Relaxed structures from a DFT study of Al substituting for Rh at the coincidence interface of RhAl(110) with O-terminated α-quartz SiO2(0001)

They can include metastable forms and reference structures, such as a clean host or a free molecule. Learned potentials proposed many of the starting structures, and made any amorphous part.

A slab (Al61O72Rh61Si30, net moment 1.9 μB), relaxed in r2SCAN with the first 38 atoms held:
224
Lattice="0 8.4245 0 -14.8926 0 0 0 0 36.87" pbc="T T F"
Si -5.124 2.963 15.341
Si -7.64 7.001 15.289
Si -2.621 7.113 15.312
Si -10.2 2.523 15.372
Si -0.187 2.791 15.373
Si -12.622 6.788 15.406
O -1.436 8.026 15.895
O -3.936 3.695 16.121
O -11.61 2.439 16.175
O -14.025 6.661 16.205
O -8.972 6.839 16.205
O -6.437 7.47 16.239
O -1.427 2.673 16.416
O -6.325 2.756 16.416
O -9.072 2.813 16.507
O -14.062 3.467 16.507
O -3.624 6.865 16.564
O -11.574 7.216 16.624
Al -0.347 7.652 17.193
Al -12.498 3.417 17.413
Al -9.851 7.687 17.483
Al -3.614 3.521 17.828
Al -6.742 3.624 17.899
Al -0.682 3.594 17.859
Al -6.663 7.776 17.945
Al -9.607 3.589 18.023
Al -3.73 7.872 18.018
Rh -2.1 1.331 18.122
Al -12.58 7.769 18.12
Rh -14.121 1.271 18.214
Rh -8.293 1.283 18.189
Rh -11.153 1.367 18.217
Rh -5.258 1.433 18.183
Rh -11.218 5.459 18.215
Rh -14.064 5.607 18.196
Rh -8.238 5.644 18.19
Rh -5.18 5.597 18.221
Rh -2.211 5.625 18.195
O -2.749 1.038 6.5
O -8.438 1.502 6.647
O -6.136 5.406 6.627
O -11.154 5.58 6.606
O -4.102 1.056 6.682
O -13.622 1.514 6.816
O -1.943 4.701 6.778
O -10.154 6.408 7.566
O -5.233 6.352 7.573
O -7.538 2.226 7.772
O -12.613 2.354 7.75
Si -8.526 0.998 8.181
Si -3.429 1.279 8.245
Si -6.109 5.148 8.223
Si -11.076 5.218 8.18
Si -2.044 4.264 8.331
Si -13.467 1.124 8.382
O -2.779 2.787 8.407
O -10.401 3.88 8.716
O -7.962 8.016 8.658
O -12.765 8.184 8.82
O -2.747 8.321 8.808
O -5.371 3.909 8.883
O -9.788 1.351 9.12
O -0.624 3.973 9.096
O -2.641 5.585 9.11
O -4.755 1.387 9.22
O -7.346 5.526 9.182
O -12.265 5.623 9.189
O -14.658 1.446 9.415
Si -10.3 2.714 9.816
Si -7.878 6.906 9.821
Si -2.874 7.041 9.807
Si -12.75 6.986 9.906
Si -5.294 2.706 9.957
Si -0.334 2.789 10.14
O -11.738 2.401 10.497
O -9.326 6.581 10.476
O -14.213 6.782 10.521
O -4.343 6.965 10.496
O -6.757 2.419 10.594
O -1.681 2.393 10.93
O -9.271 3.176 10.969
O -1.808 7.322 11.014
O -6.886 7.451 10.974
O -4.261 3.161 11.122
O -11.749 7.338 11.129
O -14.118 3.273 11.211
Si -5.421 7.315 11.644
Si -12.656 2.884 11.743
Si -7.829 2.985 11.664
Si -10.258 7.104 11.69
Si -0.36 7.159 11.69
Si -2.863 2.931 11.886
O -9.689 0.086 12.223
O -7.354 4.411 12.237
O -5.077 0.289 12.391
O -12.022 4.199 12.415
O -14.748 0.05 12.514
O -2.445 4.348 12.541
O -12.723 1.697 12.841
O -0.383 5.971 12.783
O -5.463 6.132 12.752
O -7.978 1.952 12.901
O -10.267 6.045 12.926
O -3.006 1.811 13.031
Si -8.833 0.705 13.44
Si -6.4 4.995 13.406
Si -13.698 0.651 13.589
Si -4.081 0.747 13.585
Si -11.129 4.848 13.581
Si -1.36 4.96 13.558
O -5.506 3.806 14.016
O -0.426 3.776 14.144
O -3.324 7.84 14.069
O -7.842 8.046 14.074
O -10.203 3.737 14.289
O -12.768 7.93 14.273
O -9.878 1.15 14.602
O -7.311 5.573 14.606
O -12.121 5.423 14.739
O -14.468 1.421 14.796
O -4.811 1.446 14.835
O -2.077 5.683 14.799
Al -0.718 1.443 20.142
Al -6.706 1.46 20.132
Al -3.685 1.471 20.08
Rh -2.199 3.542 20.118
Rh -14.126 3.568 20.134
Al -6.683 5.682 20.123
Al -3.691 5.668 20.149
Al -0.728 5.674 20.113
Al -9.66 1.449 20.17
Al -12.637 1.463 20.166
Rh -11.141 3.545 20.185
Rh -8.149 3.575 20.157
Rh -5.185 3.57 20.158
Al -12.631 5.651 20.189
Al -9.666 5.677 20.16
Rh -14.135 7.744 20.19
Rh -11.118 7.767 20.184
Rh -8.162 7.779 20.183
Rh -5.186 7.797 20.161
Rh -2.22 7.8 20.171
Al -12.636 3.562 22.226
Al -9.661 3.568 22.226
Al -6.66 3.572 22.226
Al -3.695 3.567 22.209
Al -0.712 3.566 22.196
Rh -2.207 5.667 22.248
Al -12.633 7.777 22.218
Al -9.638 7.781 22.244
Al -6.684 7.788 22.221
Al -3.688 7.792 22.214
Al -0.728 7.778 22.228
Rh -14.122 1.458 22.255
Rh -11.144 1.46 22.287
Rh -8.165 1.481 22.271
Rh -5.181 1.466 22.255
Rh -2.21 1.481 22.262
Rh -14.129 5.672 22.27
Rh -11.139 5.677 22.277
Rh -8.159 5.672 22.27
Rh -5.186 5.691 22.259
Al -0.717 1.469 24.346
Rh -14.12 3.575 24.333
Rh -8.168 3.576 24.346
Rh -5.186 3.58 24.34
Rh -2.205 3.584 24.34
Al -3.697 5.678 24.346
Rh -14.121 7.787 24.333
Rh -11.138 7.785 24.349
Rh -8.161 7.795 24.35
Rh -5.19 7.791 24.35
Rh -2.213 7.785 24.337
Al -12.64 1.468 24.372
Al -9.659 1.472 24.371
Al -6.666 1.474 24.356
Al -3.691 1.477 24.365
Rh -11.143 3.578 24.354
Al -12.633 5.679 24.354
Al -9.647 5.68 24.363
Al -6.681 5.682 24.355
Al -0.718 5.681 24.355
Rh -14.131 1.455 26.422
Rh -11.145 1.472 26.433
Rh -8.165 1.47 26.421
Rh -5.188 1.503 26.435
Rh -2.184 1.477 26.423
Rh -14.107 5.696 26.4
Rh -11.138 5.679 26.421
Rh -8.166 5.685 26.421
Rh -5.197 5.655 26.42
Rh -2.216 5.675 26.412
Al -3.72 7.796 26.45
Al -12.639 3.574 26.479
Al -9.654 3.576 26.491
Al -6.706 3.577 26.47
Al -3.693 3.573 26.48
Al -0.691 3.564 26.465
Al -12.611 7.793 26.458
Al -9.656 7.788 26.486
Al -6.678 7.791 26.481
Al -0.712 7.803 26.472
Rh -11.15 3.556 28.48
Rh -8.161 3.575 28.487
Rh -14.123 3.668 28.46
Rh -2.216 3.659 28.521
Rh -14.098 7.688 28.474
Rh -2.209 7.699 28.466
Rh -11.147 7.797 28.476
Rh -8.167 7.787 28.478
Rh -5.2 7.802 28.459
Al -3.578 1.4 28.555
Al -12.767 1.474 28.639
Al -9.655 1.467 28.629
Al -6.695 1.461 28.648
Rh -5.2 3.56 28.551
Al -12.594 5.667 28.644
Al -9.665 5.678 28.631
Al -6.686 5.691 28.649
Al -3.739 5.74 28.561
Al -0.702 5.668 28.603
Rh -0.672 1.5 28.839
Al -0.712 8.132 30.34
Al -3.68 3.572 30.366

A slab (Al62O72Rh60Si30, net moment 0.1 μB), relaxed in r2SCAN with the first 38 atoms held:
224
Lattice="0 8.4245 0 -14.8926 0 0 0 0 36.87" pbc="T T F"
Si -5.125 2.963 15.341
Si -7.641 7.001 15.289
Si -2.621 7.114 15.312
Si -10.2 2.523 15.372
Si -0.187 2.791 15.373
Si -12.622 6.789 15.406
O -1.437 8.027 15.895
O -3.936 3.695 16.121
O -11.61 2.44 16.175
O -14.025 6.661 16.205
O -8.972 6.839 16.205
O -6.437 7.47 16.239
O -1.427 2.673 16.416
O -6.325 2.757 16.416
O -9.073 2.814 16.507
O -14.063 3.468 16.507
O -3.625 6.866 16.564
O -11.574 7.216 16.624
Al -0.347 7.653 17.193
Al -12.498 3.417 17.413
Al -9.851 7.687 17.483
Al -3.614 3.521 17.828
Al -6.742 3.625 17.899
Al -0.682 3.595 17.859
Al -6.664 7.776 17.946
Al -9.608 3.59 18.023
Al -3.731 7.873 18.018
Rh -2.101 1.332 18.122
Al -12.581 7.77 18.12
Rh -14.122 1.272 18.214
Rh -8.294 1.284 18.189
Rh -11.154 1.368 18.217
Rh -5.258 1.433 18.183
Rh -11.219 5.459 18.215
Rh -14.065 5.607 18.196
Rh -8.239 5.644 18.19
Rh -5.18 5.597 18.221
Rh -2.212 5.625 18.195
O -2.747 1.038 6.499
O -8.437 1.501 6.646
O -6.131 5.412 6.631
O -11.154 5.581 6.606
O -4.1 1.059 6.68
O -13.622 1.513 6.814
O -1.945 4.702 6.778
O -10.154 6.41 7.566
O -5.23 6.356 7.581
O -12.613 2.353 7.749
O -7.536 2.225 7.771
Si -8.526 0.998 8.181
Si -3.429 1.281 8.243
Si -11.075 5.219 8.18
Si -6.108 5.151 8.226
Si -2.046 4.265 8.332
Si -13.467 1.124 8.381
O -2.78 2.788 8.407
O -10.401 3.882 8.715
O -7.963 8.016 8.658
O -12.765 8.185 8.821
O -2.747 8.323 8.807
O -5.371 3.91 8.886
O -9.788 1.352 9.118
O -0.625 3.975 9.096
O -2.642 5.587 9.109
O -4.756 1.388 9.218
O -7.347 5.527 9.182
O -12.264 5.625 9.189
O -14.659 1.447 9.413
Si -10.3 2.715 9.815
Si -7.879 6.906 9.822
Si -2.875 7.043 9.806
Si -12.751 6.987 9.907
Si -5.294 2.706 9.957
Si -0.334 2.79 10.139
O -11.738 2.402 10.496
O -9.327 6.582 10.476
O -14.214 6.783 10.52
O -4.344 6.968 10.496
O -6.757 2.418 10.595
O -1.681 2.393 10.93
O -9.271 3.176 10.969
O -1.808 7.323 11.013
O -6.887 7.451 10.974
O -4.26 3.159 11.122
O -11.75 7.338 11.13
O -14.117 3.273 11.21
Si -5.421 7.316 11.645
Si -12.656 2.884 11.742
Si -7.829 2.985 11.665
Si -10.259 7.104 11.69
Si -0.361 7.159 11.69
Si -2.862 2.93 11.886
O -9.689 0.086 12.223
O -7.354 4.411 12.237
O -5.078 0.29 12.392
O -12.023 4.199 12.415
O -14.749 0.049 12.514
O -2.446 4.347 12.542
O -12.724 1.697 12.839
O -0.384 5.97 12.782
O -5.463 6.132 12.751
O -7.978 1.952 12.901
O -10.267 6.045 12.926
O -3.005 1.81 13.031
Si -8.834 0.704 13.44
Si -6.4 4.995 13.406
Si -13.699 0.651 13.589
Si -4.081 0.746 13.585
Si -11.129 4.848 13.581
Si -1.36 4.96 13.558
O -5.506 3.806 14.016
O -0.426 3.776 14.144
O -3.325 7.839 14.069
O -7.843 8.046 14.074
O -10.204 3.737 14.288
O -12.768 7.931 14.273
O -9.879 1.15 14.603
O -7.311 5.573 14.606
O -12.12 5.423 14.739
O -14.468 1.421 14.796
O -4.811 1.446 14.836
O -2.077 5.683 14.799
Al -0.719 1.443 20.142
Al -6.708 1.46 20.128
Al -3.683 1.472 20.079
Rh -2.198 3.543 20.123
Rh -14.129 3.569 20.138
Al -6.683 5.682 20.122
Al -3.689 5.668 20.15
Al -0.729 5.675 20.115
Al -9.66 1.45 20.166
Al -12.64 1.463 20.165
Rh -11.143 3.546 20.184
Rh -8.149 3.575 20.155
Rh -5.184 3.57 20.157
Al -12.634 5.651 20.189
Al -9.666 5.678 20.158
Rh -14.137 7.744 20.193
Rh -11.12 7.768 20.183
Rh -8.162 7.779 20.182
Rh -5.185 7.797 20.161
Rh -2.221 7.8 20.176
Rh -5.183 1.467 22.249
Al -12.637 3.563 22.224
Al -9.661 3.57 22.221
Al -6.661 3.574 22.222
Al -3.695 3.568 22.209
Al -0.712 3.567 22.203
Al -12.636 7.777 22.219
Al -9.639 7.78 22.241
Al -6.685 7.787 22.218
Al -3.687 7.792 22.216
Al -0.728 7.778 22.234
Rh -14.125 1.459 22.261
Rh -11.143 1.461 22.281
Rh -8.165 1.482 22.267
Rh -2.209 1.482 22.27
Rh -14.131 5.673 22.279
Rh -11.141 5.677 22.276
Rh -8.159 5.673 22.268
Rh -5.185 5.692 22.259
Rh -2.207 5.668 22.261
Al -6.675 1.475 24.345
Al -3.704 1.477 24.349
Rh -14.118 3.573 24.348
Rh -11.143 3.579 24.349
Rh -8.168 3.579 24.343
Rh -5.186 3.581 24.337
Rh -14.122 7.791 24.347
Rh -11.139 7.789 24.347
Rh -8.162 7.794 24.347
Rh -5.192 7.793 24.346
Al -12.629 1.468 24.356
Al -9.653 1.473 24.361
Al -0.718 1.469 24.355
Rh -2.206 3.58 24.36
Al -12.63 5.682 24.356
Al -9.65 5.682 24.359
Al -6.679 5.684 24.351
Al -3.7 5.681 24.351
Al -0.718 5.683 24.361
Rh -2.213 7.791 24.358
Rh -14.113 1.444 26.423
Rh -11.14 1.474 26.419
Rh -8.166 1.473 26.415
Rh -5.196 1.504 26.418
Rh -2.209 1.472 26.438
Rh -14.111 5.713 26.423
Rh -11.139 5.685 26.418
Rh -8.167 5.688 26.416
Rh -5.196 5.657 26.418
Rh -2.209 5.687 26.44
Al -12.625 3.578 26.48
Al -9.65 3.579 26.483
Al -6.708 3.58 26.467
Al -3.704 3.58 26.484
Al -0.684 3.578 26.462
Al -12.6 7.79 26.473
Al -9.658 7.792 26.483
Al -6.683 7.793 26.478
Al -3.734 7.792 26.46
Al -0.712 7.79 26.488
Rh -14.099 3.579 28.466
Rh -11.137 3.579 28.474
Rh -8.159 3.579 28.48
Rh -5.2 3.578 28.548
Rh -2.219 3.579 28.536
Rh -11.148 7.792 28.485
Rh -8.171 7.791 28.472
Rh -5.211 7.791 28.462
Rh -2.201 7.791 28.536
Al -3.729 1.401 28.566
Al -9.652 1.474 28.637
Al -0.69 1.545 28.566
Al -0.689 5.613 28.569
Al -9.654 5.685 28.636
Al -3.73 5.757 28.566
Rh -14.11 7.791 28.552
Al -12.606 1.484 28.661
Al -6.703 1.463 28.659
Al -12.605 5.674 28.662
Al -6.701 5.695 28.659
Al -3.705 3.581 30.375
Al -0.717 7.795 30.375

A slab (Al61O72Rh61Si30, net moment 0.1 μB), relaxed in r2SCAN with the first 38 atoms held:
224
Lattice="0 8.4245 0 -14.8926 0 0 0 0 36.87" pbc="T T F"
Si -5.124 2.963 15.341
Si -7.64 7.001 15.289
Si -2.621 7.113 15.312
Si -10.2 2.523 15.372
Si -0.187 2.791 15.373
Si -12.622 6.788 15.406
O -1.436 8.026 15.895
O -3.936 3.695 16.121
O -11.61 2.439 16.175
O -14.025 6.661 16.205
O -8.972 6.839 16.205
O -6.437 7.47 16.239
O -1.427 2.673 16.416
O -6.325 2.756 16.416
O -9.072 2.813 16.507
O -14.062 3.467 16.507
O -3.624 6.865 16.564
O -11.574 7.216 16.624
Al -0.347 7.652 17.193
Al -12.498 3.417 17.413
Al -9.851 7.687 17.483
Al -3.614 3.521 17.828
Al -6.742 3.624 17.899
Al -0.682 3.594 17.859
Al -6.663 7.776 17.945
Al -9.607 3.589 18.023
Al -3.73 7.872 18.018
Rh -2.1 1.331 18.122
Al -12.58 7.769 18.12
Rh -14.121 1.271 18.214
Rh -8.293 1.283 18.189
Rh -11.153 1.367 18.217
Rh -5.258 1.433 18.183
Rh -11.218 5.459 18.215
Rh -14.064 5.607 18.196
Rh -8.238 5.644 18.19
Rh -5.18 5.597 18.221
Rh -2.211 5.625 18.195
O -2.749 1.038 6.5
O -8.438 1.502 6.647
O -6.136 5.406 6.627
O -11.154 5.58 6.606
O -4.102 1.056 6.682
O -13.622 1.514 6.816
O -1.943 4.701 6.778
O -10.154 6.408 7.566
O -5.233 6.352 7.573
O -7.538 2.226 7.772
O -12.613 2.354 7.75
Si -8.526 0.998 8.181
Si -3.429 1.279 8.245
Si -6.109 5.148 8.223
Si -11.076 5.218 8.18
Si -2.044 4.264 8.331
Si -13.467 1.124 8.382
O -2.779 2.787 8.407
O -10.401 3.88 8.716
O -7.962 8.016 8.658
O -12.765 8.184 8.82
O -2.747 8.321 8.808
O -5.371 3.909 8.883
O -9.788 1.351 9.12
O -0.624 3.973 9.096
O -2.641 5.585 9.11
O -4.755 1.387 9.22
O -7.346 5.526 9.182
O -12.265 5.623 9.189
O -14.658 1.446 9.415
Si -10.3 2.714 9.816
Si -7.878 6.906 9.821
Si -2.874 7.041 9.807
Si -12.75 6.986 9.906
Si -5.294 2.706 9.957
Si -0.334 2.789 10.14
O -11.738 2.401 10.497
O -9.326 6.581 10.476
O -14.213 6.782 10.521
O -4.343 6.965 10.496
O -6.757 2.419 10.594
O -1.681 2.393 10.93
O -9.271 3.176 10.969
O -1.808 7.322 11.014
O -6.886 7.451 10.974
O -4.261 3.161 11.122
O -11.749 7.338 11.129
O -14.118 3.273 11.211
Si -5.421 7.315 11.644
Si -12.656 2.884 11.743
Si -7.829 2.985 11.664
Si -10.258 7.104 11.69
Si -0.36 7.159 11.69
Si -2.863 2.931 11.886
O -9.689 0.086 12.223
O -7.354 4.411 12.237
O -5.077 0.289 12.391
O -12.022 4.199 12.415
O -14.748 0.05 12.514
O -2.445 4.348 12.541
O -12.723 1.697 12.841
O -0.383 5.971 12.783
O -5.463 6.132 12.752
O -7.978 1.952 12.901
O -10.267 6.045 12.926
O -3.006 1.811 13.031
Si -8.833 0.705 13.44
Si -6.4 4.995 13.406
Si -13.698 0.651 13.589
Si -4.081 0.747 13.585
Si -11.129 4.848 13.581
Si -1.36 4.96 13.558
O -5.506 3.806 14.016
O -0.426 3.776 14.144
O -3.324 7.84 14.069
O -7.842 8.046 14.074
O -10.203 3.737 14.289
O -12.768 7.93 14.273
O -9.878 1.15 14.602
O -7.311 5.573 14.606
O -12.121 5.423 14.739
O -14.468 1.421 14.796
O -4.811 1.446 14.835
O -2.077 5.683 14.799
Al -0.718 1.443 20.142
Al -6.706 1.46 20.132
Al -3.685 1.471 20.08
Rh -2.199 3.542 20.118
Rh -14.126 3.568 20.134
Al -6.683 5.682 20.123
Al -3.691 5.668 20.149
Al -0.728 5.674 20.113
Al -9.66 1.449 20.17
Al -12.637 1.463 20.166
Rh -11.141 3.545 20.185
Rh -8.149 3.575 20.157
Rh -5.185 3.57 20.158
Al -12.631 5.651 20.189
Al -9.666 5.677 20.16
Rh -14.135 7.744 20.19
Rh -11.118 7.767 20.184
Rh -8.162 7.779 20.183
Rh -5.186 7.797 20.161
Rh -2.22 7.8 20.171
Al -12.636 3.562 22.226
Al -9.661 3.568 22.226
Al -6.66 3.572 22.226
Al -3.695 3.567 22.209
Al -0.712 3.566 22.196
Rh -2.207 5.667 22.248
Al -12.633 7.777 22.218
Al -9.638 7.781 22.244
Al -6.684 7.788 22.221
Al -3.688 7.792 22.214
Al -0.728 7.778 22.228
Rh -14.122 1.458 22.255
Rh -11.144 1.46 22.287
Rh -8.165 1.481 22.271
Rh -5.181 1.466 22.255
Rh -2.21 1.481 22.262
Rh -14.129 5.672 22.27
Rh -11.139 5.677 22.277
Rh -8.159 5.672 22.27
Rh -5.186 5.691 22.259
Al -0.717 1.469 24.346
Rh -14.12 3.575 24.333
Rh -8.168 3.576 24.346
Rh -5.186 3.58 24.34
Rh -2.205 3.584 24.34
Al -3.697 5.678 24.346
Rh -14.121 7.787 24.333
Rh -11.138 7.785 24.349
Rh -8.161 7.795 24.35
Rh -5.19 7.791 24.35
Rh -2.213 7.785 24.337
Al -12.64 1.468 24.372
Al -9.659 1.472 24.371
Al -6.666 1.474 24.356
Al -3.691 1.477 24.365
Rh -11.143 3.578 24.354
Al -12.633 5.679 24.354
Al -9.647 5.68 24.363
Al -6.681 5.682 24.355
Al -0.718 5.681 24.355
Rh -14.131 1.455 26.422
Rh -11.145 1.472 26.433
Rh -8.165 1.47 26.421
Rh -5.188 1.503 26.435
Rh -2.184 1.477 26.423
Rh -14.107 5.696 26.4
Rh -11.138 5.679 26.421
Rh -8.166 5.685 26.421
Rh -5.197 5.655 26.42
Rh -2.216 5.675 26.412
Al -3.72 7.796 26.45
Al -12.639 3.574 26.479
Al -9.654 3.576 26.491
Al -6.706 3.577 26.47
Al -3.693 3.573 26.48
Al -0.691 3.564 26.465
Al -12.611 7.793 26.458
Al -9.656 7.788 26.486
Al -6.678 7.791 26.481
Al -0.712 7.803 26.472
Rh -11.15 3.556 28.48
Rh -8.161 3.575 28.487
Rh -14.123 3.668 28.46
Rh -2.216 3.659 28.521
Rh -14.098 7.688 28.474
Rh -2.209 7.699 28.466
Rh -11.147 7.797 28.476
Rh -8.167 7.787 28.478
Rh -5.2 7.802 28.459
Al -3.578 1.4 28.555
Al -12.767 1.474 28.639
Al -9.655 1.467 28.629
Al -6.695 1.461 28.648
Rh -5.2 3.56 28.551
Al -12.594 5.667 28.644
Al -9.665 5.678 28.631
Al -6.686 5.691 28.649
Al -3.739 5.74 28.561
Al -0.702 5.668 28.603
Rh -0.672 1.5 28.839
Al -0.712 8.132 30.34
Al -3.68 3.572 30.366
